Relaxed structures: amorphous Ge50Sb6Se44

A learned potential made each cell by melting and quenching, and DFT then relaxed it at 0 K.

A cell of the glass, with its volume free (Ge50Sb6Se44), relaxed in r2SCAN+rVV10:
100
Lattice="13.7827 0 0 0 13.7827 0 0 0 13.7827" pbc="T T T"
Ge 4.988 0.371 0.239
Sb 7.201 10.9 0.195
Se 10.15 4.154 0.339
Se 7.334 7 0.548
Se 1.498 5.205 0.642
Se 0.138 8.977 0.814
Se 3.383 2.049 1.09
Ge 8.762 8.965 1.173
Se 11.328 11.807 1.207
Se 3.751 10.434 1.281
Ge 12.193 2.891 1.384
Ge 1.411 10.927 1.366
Ge 8.319 12.967 1.669
Se 11.87 6.708 2.283
Se 5.982 13.742 2.348
Sb 5.405 3.191 2.548
Se 4.412 5.689 2.523
Se 10.903 1.234 2.804
Ge 6.567 6.614 2.801
Ge 11.744 10.44 3.19
Ge 10.191 8.334 3.282
Se 0.869 0.049 3.506
Ge 0.294 11.477 3.506
Se 8.061 4.989 3.723
Ge 11.338 4.581 3.835
Ge 2.795 8.398 4.021
Se 6.488 8.684 3.951
Se 0.965 6.616 4.07
Ge 12.732 1.198 4.317
Se 8.186 12.192 4.596
Se 3.756 2.927 4.667
Se 13.531 3.399 4.665
Ge 8.203 0.969 4.831
Ge 10.524 11.696 4.929
Ge 4.033 0.197 5.197
Ge 13.08 8.139 5.2
Se 1.463 10.311 5.254
Se 4.866 11.337 5.611
Ge 2.226 5.263 5.823
Se 11.394 6.195 5.765
Ge 7.959 7.894 5.823
Ge 7.007 5.416 5.943
Ge 11.641 13.616 6.024
Se 3.793 7.281 6.082
Ge 5.56 3.348 6.259
Se 6.242 0.946 6.566
Se 10.385 9.946 6.565
Se 9.788 1.14 6.884
Ge 6.834 11.686 7.017
Se 2.453 0.377 7.153
Ge 12.318 4.356 7.228
Ge 0.401 7.976 7.444
Ge 3.126 11.376 7.457
Se 8.648 4.615 7.557
Se 6.578 9.062 7.577
Se 12.911 12.585 7.708
Ge 2.794 8.693 7.848
Se 0.689 5.555 7.872
Se 4.305 4.051 8.208
Ge 10.768 11.622 8.318
Ge 4.27 0.79 8.795
Ge 8.929 13.369 8.801
Se 5.211 12.141 9.258
Ge 7.621 5.675 9.428
Ge 12.949 8.181 9.538
Sb 11.802 5.775 9.705
Ge 7.216 8.154 9.739
Se 13.715 2.332 9.802
Sb 3.202 7.023 9.942
Ge 11.35 9.95 9.955
Se 10.697 0.633 10.182
Ge 5.767 4.193 10.183
Se 6.804 1.992 10.339
Se 1.932 10.836 10.306
Ge 2.164 3.038 10.556
Se 9.454 5.624 11.003
Ge 9.24 9.152 10.965
Ge 4.228 10.817 11.031
Ge 0.922 13.137 10.996
Se 3.084 0.707 11.082
Ge 5.148 8.454 11.176
Sb 1.092 8.255 11.445
Ge 12.45 3.146 11.647
Se 8.38 11.317 11.649
Se 12.441 11.27 11.643
Ge 9.852 3.113 11.725
Ge 4.8 4.964 12.42
Sb 13.591 5.538 12.351
Ge 10.609 13.32 12.381
Ge 6.647 1.709 12.71
Ge 2.682 3.687 13.02
Ge 10.206 8.319 13.102
Ge 3.87 12.048 13.247
Se 12.651 1.314 13.261
Ge 4.854 7.362 13.465
Se 6.656 3.911 13.595
Ge 11.97 9.981 13.611
Se 1.555 12.809 13.577
Se 8.695 0.986 13.675
Ge 11.369 6.197 13.745

A cell of the glass, with its volume free (Ge50Sb6Se44), relaxed in r2SCAN+rVV10:
100
Lattice="13.8197 0 0 0 13.8197 0 0 0 13.8197" pbc="T T T"
Se 10.035 11.782 0.172
Ge 3.231 12.197 0.423
Ge 12.33 12.537 0.452
Ge 0.582 9.161 0.676
Se 6.623 1.298 0.791
Se 1.502 0.146 1.124
Ge 0.985 4.247 1.178
Se 6.672 8.097 1.252
Se 3.091 7.538 1.39
Ge 10.516 8.22 1.437
Ge 7.563 5.626 1.549
Ge 8.898 1.317 1.613
Ge 11.21 5.701 1.767
Ge 5.161 13.385 1.788
Se 13.586 6.015 2.219
Ge 9.193 12.73 2.164
Se 5.375 4.429 2.308
Ge 6.918 11.708 2.262
Se 12.583 9.31 2.534
Se 12.251 1.852 2.658
Se 2.935 11.059 2.682
Ge 13.034 11.754 2.822
Se 1.968 3.239 3.248
Ge 7.323 9.419 3.191
Ge 2.234 13.267 3.224
Ge 4.127 6.406 3.281
Se 8.649 2.865 3.399
Ge 10.871 3.784 3.35
Se 4.304 0.662 3.764
Ge 9.557 8.394 3.794
Se 10.854 12.459 3.967
Ge 2.207 5.329 4.66
Sb 13.752 2.237 4.769
Sb 7.88 6.502 4.836
Sb 5.634 8.32 4.972
Ge 10.251 10.35 5.137
Se 0.885 13.584 5.108
Se 7.275 12.941 5.176
Se 11.476 4.232 5.538
Ge 4.843 12.431 5.545
Ge 11.884 7.415 5.571
Ge 0.466 6.435 6.268
Se 3.57 4.197 6.357
Ge 3.021 10.184 6.401
Se 12.137 9.852 6.451
Ge 8.488 11.349 6.504
Sb 7.79 2.519 6.865
Ge 6.794 9.663 6.967
Se 4.414 0.502 7.191
Se 10.013 1.012 7.169
Ge 8.487 6.268 7.441
Ge 4.323 6.381 7.41
Se 2.201 7.804 7.401
Se 10.917 6.482 7.736
Se 4.931 10.755 7.963
Se 1.546 11.482 7.987
Se 1.025 1.341 8.187
Se 0.201 4.88 8.197
Ge 9.385 12.768 8.304
Ge 6.405 0.978 8.536
Ge 11.744 2.27 8.644
Ge 2.354 3.465 8.619
Ge 2.609 13.481 8.645
Se 7.559 8.184 8.671
Ge 7.753 4.328 8.841
Ge 10.608 8.647 9.007
Sb 11.771 12.108 9.407
Se 13.098 8.662 9.616
Se 7.322 12.844 9.574
Ge 9.931 3.58 9.84
Se 5.357 2.39 10.111
Sb 4.093 5.707 10.086
Ge 4.159 8.619 10.108
Se 12.437 0.568 10.614
Ge 13.597 5.754 10.59
Ge 6.765 6.292 10.852
Se 3.308 12.977 10.873
Ge 11.083 5.324 11.203
Se 9.703 7.228 11.153
Se 10.407 10.783 11.157
Se 0.618 3.496 11.275
Se 8.829 1.988 11.407
Ge 1.995 6.678 11.483
Se 2.233 9.002 11.681
Ge 12.433 9.527 11.698
Ge 4.92 0.72 11.776
Se 5.756 8.224 12.057
Ge 7.23 13.546 12.56
Se 13.79 11.266 12.742
Se 6.929 4.709 12.977
Ge 12.125 0.887 13.059
Ge 7.832 9.27 13.061
Se 3.617 2.245 13.228
Se 12.732 7.744 13.207
Ge 13.35 3.071 13.35
Ge 10.077 2.211 13.409
Ge 11.236 4.401 13.485
Se 6.352 11.276 13.635
Ge 4.686 4.311 13.75
Ge 2.644 5.717 13.75

A cell of the glass, with its volume free (Ge50Sb6Se44), relaxed in r2SCAN+rVV10:
100
Lattice="13.8986 0 0 0 13.8986 0 0 0 13.8986" pbc="T T T"
Ge 11.077 8.56 0.117
Ge 9.907 10.775 0.251
Se 12.422 0.916 0.754
Ge 6.497 8.001 0.805
Se 5.779 13.12 0.757
Se 6.078 5.372 1.033
Ge 10.894 5.211 1.109
Ge 3.606 5.97 1.221
Se 9.488 7.147 1.308
Ge 13.274 8.22 1.332
Ge 2.201 8.64 1.264
Se 13.175 5.773 1.524
Ge 0.847 12.797 1.501
Se 2.84 11.045 1.638
Se 8.21 10.945 1.935
Ge 3.953 0.508 2.011
Se 2.545 3.619 2.303
Se 9.992 3.419 2.402
Se 5.815 1.976 2.729
Ge 12.098 2.233 2.817
Ge 5.712 9.41 3.271
Se 12.154 12.205 3.606
Ge 0.399 3.833 3.807
Ge 4.322 3.386 3.866
Se 8.745 0.402 3.963
Se 5.521 11.949 4.036
Ge 8.968 10.347 4.113
Ge 11.206 0.414 4.357
Se 5.623 5.335 4.389
Se 12.823 8.664 4.54
Se 10.147 6.305 4.84
Se 1.721 11.854 4.795
Ge 7.804 2.691 4.879
Se 3.841 8.633 4.886
Se 7.5 8.602 4.887
Ge 11.293 10.405 4.902
Se 1.149 1.675 4.99
Ge 7.776 12.319 5.077
Ge 3.781 11.009 5.558
Se 1.712 5.647 5.71
Ge 3.267 2.482 5.877
Ge 13.253 4.78 6.144
Ge 11.975 7.054 6.21
Sb 9.888 4.164 6.272
Se 4.477 0.586 6.566
Se 11.57 0.733 6.651
Ge 5.389 5.375 6.825
Ge 6.766 1.374 6.984
Ge 4.754 7.792 7.041
Se 10.816 10.789 7.182
Ge 0.094 1.131 7.277
Ge 3.049 4.432 7.323
Sb 0.857 11.554 7.267
Se 7.34 12.872 7.301
Se 0.831 8.948 7.484
Sb 6.856 9.381 7.616
Ge 7.892 5.21 7.684
Ge 10.856 8.485 8.011
Se 13.647 3.484 8.206
Sb 3.638 11.451 8.157
Ge 3.01 8.858 8.437
Ge 8.551 7.494 8.502
Sb 9.482 0.327 9.349
Se 10.498 2.774 9.496
Ge 1.877 4.073 9.534
Se 2.614 0.902 9.74
Sb 6.833 1.579 9.715
Ge 8.236 3.821 9.715
Se 1.012 6.405 9.706
Se 11.919 9.282 10.036
Se 5.252 6.168 10.124
Se 12.901 13.466 10.121
Ge 4.564 13.383 10.526
Ge 3.92 8.086 10.62
Se 5.692 9.837 10.575
Ge 8.562 7.409 10.972
Ge 4.289 4.1 11.205
Ge 0.756 0.757 11.261
Se 12.027 5.787 11.359
Ge 10.867 7.865 11.621
Ge 10.993 13.824 11.601
Se 13.761 2.92 11.83
Ge 8.33 5.109 11.767
Ge 2.001 6.966 11.761
Ge 11.444 2.354 11.938
Se 3.024 11.944 12
Se 8.507 11.085 12.233
Ge 7.238 8.99 12.294
Ge 5.384 0.641 12.722
Ge 10.517 4.514 12.7
Ge 6.304 4.209 12.794
Se 2.618 4.962 12.95
Se 0.755 8.6 12.96
Se 7.297 2.047 13.207
Ge 1.818 13.679 13.242
Se 3.387 1.71 13.643
Se 13.476 11.462 13.637
Se 4.249 8.142 13.677
Ge 4.638 11.024 13.755
Ge 11.483 12.717 13.816

A cell of the glass, with its volume free (Ge50Sb6Se44), relaxed in r2SCAN+rVV10:
100
Lattice="13.7557 0 0 0 13.7557 0 0 0 13.7557" pbc="T T T"
Ge 8.853 10.375 -0.001
Se 12.44 10.455 0.04
Se 7.01 2.614 0.23
Ge 12.737 3.068 0.449
Sb 2.839 9.214 0.537
Ge 4.854 6.752 0.611
Se 2.151 13.026 0.693
Ge 6.515 11.087 0.845
Ge 8.199 0.423 0.937
Se 3.539 2.892 1.321
Se 5.933 13.377 1.445
Ge 10.505 3.641 1.492
Se 8.631 8.339 1.46
Ge 11.215 8.287 1.643
Ge 2.473 5.308 1.715
Se 0.369 7.656 1.86
Se 9.406 11.83 2.018
Ge 2.051 1.159 2.148
Se 6.459 5.266 2.148
Se 13.466 1.647 2.267
Ge 2.741 11.333 2.261
Ge 9.512 1.552 2.719
Ge 10.757 5.893 2.684
Se 5.917 9.833 2.802
Ge 11.93 11.83 2.761
Ge 5.419 3.151 3.028
Ge 13.176 6.127 3.652
Ge 8.821 9.822 3.685
Se 1.266 4.53 3.765
Se 3.622 7.574 3.813
Ge 4.732 11.751 3.79
Se 1.153 10.642 3.947
Ge 7.325 1.675 3.974
Se 11.392 9.772 4.086
Se 3.073 0.797 4.247
Ge 5.508 6.217 4.16
Ge 10.817 13.737 4.258
Ge 9.216 5.516 4.645
Ge 6.74 13.064 4.896
Se 4.596 4.177 5.061
Se 7.452 7.239 5.074
Ge 3.06 10.578 5.425
Ge 1.081 0.031 5.503
Ge 8.353 3.325 5.502
Se 0.074 7.471 5.492
Ge 2.287 6.196 5.568
Se 11.836 1.668 5.651
Sb 9.301 12.127 5.831
Se 10.545 6.233 6.477
Se 5.857 0.148 7.005
Ge 9.935 2.212 7.017
Se 0.13 3.995 7.002
Se 3.059 8.836 7.109
Sb 11.95 11.569 7.087
Ge 1.353 1.933 7.232
Se 7.063 4.305 7.227
Se 2.275 12.243 7.154
Ge 7.672 9.615 7.604
Ge 4.598 12.133 8.029
Se 3.542 2.57 8.109
Ge 8.923 5.566 8.119
Ge 5.145 9.621 8.118
Sb 8.897 0.005 8.211
Se 11.163 9.313 8.157
Ge 13.614 8.821 8.427
Ge 10.257 3.763 8.988
Ge 12.619 4.232 9.003
Ge 7.775 7.509 9.032
Se 11.302 13.19 9.059
Se 0.618 0.753 9.35
Se 5.64 6.263 9.263
Ge 2.106 5.751 9.413
Se 13.43 6.386 9.837
Se 7.679 10.863 9.822
Ge 3.015 1.114 9.878
Se 6.857 2.555 10.307
Ge 4.754 8.355 10.33
Se 4.28 12.913 10.253
Ge 13.671 2.719 10.638
Se 0.112 10.42 10.591
Se 2.531 7.755 10.851
Sb 10.748 8.241 10.95
Sb 9.552 2.061 10.95
Ge 8.138 8.87 11.12
Ge 6.334 4.794 11.187
Ge 1.837 4.04 11.44
Ge 11.465 10.875 11.487
Se 3.126 2.038 12.013
Se 8.282 5.709 12.194
Ge 6.127 0.907 12.266
Se 12.245 1.616 12.252
Ge 6.027 8.351 12.476
Se 8.392 13.332 12.48
Se 4.529 5.01 12.683
Ge 0.539 9.337 12.719
Se 4.791 10.543 12.898
Ge 9.055 3.608 13.151
Se 11.247 6.757 13.177
Ge 13.643 6.932 13.285
Ge 0.85 4.671 13.609

A cell of the glass, with its volume free (Ge50Sb6Se44), relaxed in r2SCAN+rVV10:
100
Lattice="13.8442 0 0 0 13.8442 0 0 0 13.8442" pbc="T T T"
Sb 8.992 2.25 0.118
Se 5.404 9.662 0.168
Se 9.805 5.606 0.324
Ge 13.833 3.097 0.444
Ge 12.822 10.952 0.354
Se 8.15 12.028 0.557
Ge 12.046 13.282 0.6
Ge 1.567 6.456 0.793
Sb 1.652 10.822 0.773
Sb 6.693 7.486 0.875
Se 2.099 3.97 1.321
Se 3.004 0.287 1.424
Ge 10.433 8.152 1.809
Se 6.869 1.24 2.023
Se 12.203 3.122 2.176
Se 13.418 6.493 2.412
Ge 0.357 8.81 2.636
Se 8.055 9.118 2.557
Se 12.087 10.135 2.568
Ge 1.102 0.475 2.843
Ge 12.451 0.767 2.814
Se 3.443 6.601 2.751
Ge 6.71 12.588 2.768
Ge 4.697 2.033 3.074
Se 7.523 5.349 3.21
Se 4.217 10.411 3.286
Ge 1.505 5.061 3.631
Se 1.223 12.199 4.094
Ge 7.642 7.495 4.294
Se 8.589 12.411 4.321
Se 9.483 2.003 4.444
Ge 3.517 8.416 4.371
Se 1.599 2.117 4.504
Se 4.888 13.679 4.524
Se 11.024 5.567 4.784
Ge 9.006 4.281 4.855
Ge 1.122 8.769 5.056
Ge 13.003 2.207 5.168
Se 5.874 2.969 5.317
Ge 3.578 11.667 5.294
Ge 9.765 7.419 5.617
Ge 5.596 7.945 5.66
Ge 3.799 4.363 5.763
Sb 13.048 12.375 5.772
Ge 8.266 0.322 5.883
Se 11.148 9.297 5.9
Se 0.701 6.765 6.418
Se 6.163 10.054 6.614
Ge 5.797 0.831 6.688
Ge 7.633 4.872 6.804
Ge 0.455 10.255 6.921
Ge 5.378 5.935 7.052
Ge 2.437 0.638 7.16
Se 13.626 0.666 7.221
Se 9.852 13.084 7.404
Ge 12.626 8.436 7.737
Se 3.125 3.014 7.79
Se 9.06 6.784 7.824
Ge 2.675 7.276 7.876
Se 10.563 3.382 8.22
Ge 11.468 5.898 8.35
Ge 2.237 9.766 8.52
Ge 4.741 10.341 8.548
Ge 8.21 3.604 8.813
Ge 0.981 3.807 8.92
Se 5.767 12.45 9.081
Ge 9.759 0.464 9.42
Ge 5.742 6.376 9.438
Se 7.543 1.454 9.545
Ge 2.116 0.296 9.786
Ge 11.755 1.933 9.919
Se 1.82 6.035 9.913
Ge 5.649 8.73 10.159
Se 12.366 9.959 10.349
Se 0.108 12.83 10.267
Ge 0.881 10.53 10.502
Se 7.507 5.105 10.553
Ge 4.041 5.234 10.745
Se 11.258 6.729 10.702
Se 7.78 9.582 10.702
Se 1.831 2.503 10.921
Ge 4.46 2.714 10.855
Ge 7.094 11.86 11.092
Se 9.57 12.543 11.136
Se 3.529 13.188 11.507
Se 10.18 3.01 11.633
Ge 4.242 8.636 12.202
Ge 11.204 5.066 12.353
Sb 1.596 8.914 12.496
Ge 12.307 8.883 12.634
Sb 13.521 0.898 12.75
Se 13.535 4.92 12.723
Ge 8.57 7.326 12.654
Se 4.35 6.314 12.887
Ge 6.564 1.238 13.331
Se 4.878 2.894 13.273
Ge 5.981 12.574 13.257
Ge 1.852 13.178 13.271
Se 9.947 9.302 13.455
Ge 9.747 13.559 13.496

A cell of the glass, with its volume free (Ge50Sb6Se44), relaxed in r2SCAN+rVV10:
100
Lattice="13.7528 0 0 0 13.7528 0 0 0 13.7528" pbc="T T T"
Ge 7.297 5.554 0.131
Se 3.436 1.721 0.291
Se 7.286 1.724 0.286
Se 6.663 7.837 0.429
Sb 5.647 11.44 0.432
Se 1.554 5.314 0.512
Se 10.871 7.026 0.521
Se 13.339 2.116 0.772
Ge 7.675 13.231 0.92
Ge 12.804 8.405 1.191
Ge 11.152 3.877 1.296
Ge 8.319 10.009 1.322
Ge 3.71 13.269 1.307
Ge 13.191 13.594 1.641
Ge 5.43 2.468 1.806
Se 8.235 4.747 2.161
Ge 0.482 6.589 2.223
Ge 9.824 8.326 2.248
Se 1.411 10.518 2.539
Se 10.023 2.036 2.693
Ge 9.103 12.117 2.669
Ge 1.652 12.921 2.685
Ge 11.07 13.631 2.984
Se 5.334 0.045 3.097
Ge 12.369 5.123 3.193
Se 11.786 9.344 3.195
Se 5.201 9.997 3.217
Se 4.443 6.257 3.334
Ge 8.382 6.762 3.469
Ge 2.244 7.252 3.978
Ge 6.225 8.001 4.033
Se 13.601 3.257 4.091
Sb 2.895 9.878 4.551
Se 3.44 2.97 4.763
Se 1.953 13.466 4.957
Sb 7.962 12.294 5.109
Ge 10.353 2.431 5.242
Se 11.784 0.057 5.316
Ge 4.272 0.618 5.323
Sb 5.316 4.674 5.314
Ge 11.425 6.44 5.251
Se 8.585 9.604 5.261
Se 7.874 1.657 5.418
Se 9.05 5.699 5.454
Ge 0.293 4.206 6.225
Ge 1.603 6.317 6.21
Se 5.63 7.84 6.362
Se 0.097 10.163 6.425
Ge 10.216 12.399 6.608
Se 11.895 4.779 7.127
Ge 11.324 10.06 7.165
Ge 3.622 5.401 7.279
Ge 7.351 9.244 7.275
Ge 0.163 7.906 7.518
Se 0.847 2.439 7.71
Ge 11.469 7.353 7.721
Ge 7.871 1.661 7.828
Ge 0.042 12.252 7.947
Sb 3.379 2.804 8.048
Se 6.431 11.317 8.029
Se 8.177 3.957 8.516
Ge 9.658 0.17 8.62
Se 11.52 1.583 8.725
Se 5.883 0.852 8.852
Se 8.826 8.319 8.918
Sb 3.386 9.548 8.946
Se 4.428 6.852 8.991
Se 2.239 12.223 9.082
Se 11.895 10.979 9.452
Ge 1.126 8.448 9.705
Ge 10.836 3.634 10.022
Ge 7.232 11.416 10.3
Se 11.533 7.203 10.444
Se 3.289 3.35 10.714
Ge 7.038 3.96 10.687
Se 1.43 6.276 10.681
Ge 12.825 9.188 10.801
Ge 8.431 13.528 10.816
Ge 1.735 0.137 10.948
Se 13.427 3.538 10.984
Ge 8.192 9.275 11.079
Ge 6.618 1.492 11.232
Ge 4.936 5.357 11.171
Ge 4.384 9.375 11.44
Se 12.569 13.493 11.352
Se 5.117 11.761 11.515
Ge 4.096 1.194 11.659
Ge 6.343 7.742 11.733
Se 8.646 5.367 11.935
Se 10.104 2.388 12.165
Ge 13.191 5.791 12.186
Ge 12.352 1.898 12.333
Ge 3.062 6.652 12.75
Se 1.902 12.274 12.832
Se 9.478 12.71 12.913
Ge 9.709 10.189 12.974
Se 2.678 9.06 13.114
Ge 12.273 10.029 13.075
Ge 13.315 12.266 13.285
Se 5.283 4.407 13.608
